Relaxed crystal structures

Sr5Rh2Bi (I4/mcm), relaxed in r2SCAN:
{"group": "I4/mcm", "cell": {"a": 8.21, "c": 15.432}, "sites": [["Sr", "4c", 0, 0, 0], ["Sr", "16l", 0.1715, 0.6715, 0.1305], ["Rh", "8h", 0.3851, 0.8851, 0], ["Bi", "4a", 0, 0, 0.25]]}

Sr3Rh2 (P4/mbm), relaxed in r2SCAN:
{"group": "P4/mbm", "cell": {"a": 7.887, "c": 4.612}, "sites": [["Sr", "2a", 0, 0, 0], ["Sr", "4h", 0.1622, 0.6622, 0.5], ["Rh", "4g", 0.3848, 0.8848, 0]]}

SrRhAl2 (Cmcm), relaxed in r2SCAN:
{"group": "Cmcm", "cell": {"a": 4.225, "b": 11.456, "c": 7.298}, "sites": [["Sr", "4c", 0, 0.0472, 0.25], ["Rh", "4c", 0, 0.7821, 0.25], ["Al", "8f", 0, 0.3143, 0.0625]]}

Sr5Bi3 (P63/mcm), relaxed in r2SCAN:
{"group": "P6_3/mcm", "cell": {"a": 9.712, "c": 7.569}, "sites": [["Sr", "4d", "1/3", "2/3", 0], ["Sr", "6g", 0.2521, 0, 0.25], ["Bi", "6g", 0.6097, 0, 0.25]]}

SrRh (Cmcm), relaxed in r2SCAN:
{"group": "Cmcm", "cell": {"a": 4.724, "b": 10.334, "c": 4.522}, "sites": [["Sr", "4c", 0, 0.1454, 0.25], ["Rh", "4c", 0, 0.4604, 0.25]]}

SrRh (I41/amd), relaxed in r2SCAN:
{"group": "I4_1/amd", "origin": 2, "cell": {"a": 4.574, "c": 20.872}, "sites": [["Sr", "8e", 0, 0.25, 0.178], ["Rh", "8e", 0, 0.25, 0.0209]]}

SrRh (Pnma), relaxed in r2SCAN:
{"group": "Pnma", "cell": {"a": 8.5, "b": 4.511, "c": 5.717}, "sites": [["Sr", "4c", 0.1797, 0.25, 0.0913], ["Rh", "4c", 0.0218, 0.25, 0.5698]]}

Sr2Bi (I-42d), relaxed in r2SCAN:
{"group": "I-42d", "cell": {"a": 9.942, "c": 10.437}, "sites": [["Sr", "16e", 0.0719, 0.3101, 0.9373], ["Bi", "8d", 0.3678, 0.25, 0.125]]}

Sr2Bi (P4/nmm), relaxed in r2SCAN:
{"group": "P4/nmm", "origin": 2, "cell": {"a": 5.055, "c": 9.202}, "sites": [["Sr", "2a", 0.75, 0.25, 0], ["Sr", "2c", 0.25, 0.25, 0.356], ["Bi", "2c", 0.25, 0.25, 0.7295]]}
